Relaxed structures: Cmcm CaAg(010) on Fm-3m Ca(111)

3 cells of CaAg(010) on 4 of Ca(111), with [100] along [10-1]; the film is strained by −1.3% and −3.4% in the plane and +2.5% along its normal. The learned potential PET-MAD placed the film on the substrate, for up to three pairs of terminations. DFT then relaxed up to 6 Å on each side of the interface, with the rest of the substrate held and the rest of the film rigid, and the same atoms of each slab alone.

The interface (18 Ag and 34 Ca atoms), relaxed in r2SCAN+rVV10:
52
Lattice="3.928 0 0 0 13.6069 0 0 0 40.32" pbc="T T F"
Ca 3.927 0.012 6.631
Ca 1.963 3.413 6.631
Ca 3.927 6.815 6.631
Ca 1.963 10.217 6.631
Ca 1.966 1.136 9.773
Ca 0.002 4.538 9.773
Ca 1.966 7.94 9.773
Ca 0.002 11.342 9.773
Ca 3.894 2.238 12.791
Ca 2.006 5.711 12.878
Ca 3.84 9.084 13.087
Ca 1.998 12.492 13.085
Ca 1.858 3.395 15.679
Ca 0.168 0.294 16.221
Ca 0.215 6.574 16.242
Ca 1.54 10.286 16.423
Ca 2.988 3.53 18.964
Ca 2.858 8.103 19.147
Ca 2.844 12.531 19.159
Ag 0.946 1.236 19.6
Ag 0.949 5.807 19.627
Ag 0.899 10.319 19.762
Ag 0.966 3.518 21.379
Ag 0.915 8.036 21.504
Ag 0.911 12.616 21.502
Ca 2.905 1.285 22.199
Ca 2.905 5.759 22.207
Ca 2.874 10.326 22.277
Ca 0.932 3.523 24.694
Ca 0.932 8.059 24.694
Ca 0.932 12.594 24.694
Ag 2.896 1.255 25.497
Ag 2.896 5.791 25.497
Ag 2.896 10.326 25.497
Ag 2.896 3.523 27.199
Ag 2.896 8.058 27.199
Ag 2.896 12.594 27.199
Ca 0.932 1.255 28.001
Ca 0.932 5.791 28.001
Ca 0.932 10.326 28.001
Ca 2.894 3.522 30.431
Ca 2.894 8.058 30.431
Ca 2.894 12.593 30.431
Ag 0.933 1.254 31.222
Ag 0.933 5.79 31.222
Ag 0.933 10.326 31.222
Ag 0.93 3.523 32.891
Ag 0.93 8.059 32.891
Ag 0.93 12.594 32.891
Ca 2.897 1.255 33.709
Ca 2.897 5.791 33.709
Ca 2.897 10.326 33.709

The strained slab of Cmcm CaAg(010) alone (18 Ag and 18 Ca atoms), relaxed in r2SCAN+rVV10:
36
Lattice="3.928 0 0 0 13.6069 0 0 0 28" pbc="T T F"
Ca 2.893 3.531 6.63
Ca 2.893 8.067 6.63
Ca 2.893 12.603 6.63
Ag 0.929 1.263 7.436
Ag 0.929 5.799 7.436
Ag 0.929 10.335 7.436
Ag 0.929 3.531 9.093
Ag 0.929 8.067 9.093
Ag 0.929 12.603 9.093
Ca 2.893 1.264 9.905
Ca 2.893 5.8 9.905
Ca 2.893 10.335 9.905
Ca 0.929 3.533 12.347
Ca 0.929 8.069 12.347
Ca 0.929 12.605 12.347
Ag 2.894 1.265 13.15
Ag 2.894 5.801 13.15
Ag 2.894 10.336 13.15
Ag 2.893 3.533 14.851
Ag 2.893 8.069 14.851
Ag 2.893 12.604 14.851
Ca 0.929 1.265 15.654
Ca 0.929 5.801 15.654
Ca 0.929 10.336 15.654
Ca 2.891 3.532 18.084
Ca 2.891 8.068 18.084
Ca 2.891 12.604 18.084
Ag 0.93 1.265 18.875
Ag 0.93 5.8 18.875
Ag 0.93 10.336 18.875
Ag 0.928 3.533 20.544
Ag 0.928 8.069 20.544
Ag 0.928 12.605 20.544
Ca 2.895 1.266 21.361
Ca 2.895 5.801 21.361
Ca 2.895 10.337 21.361
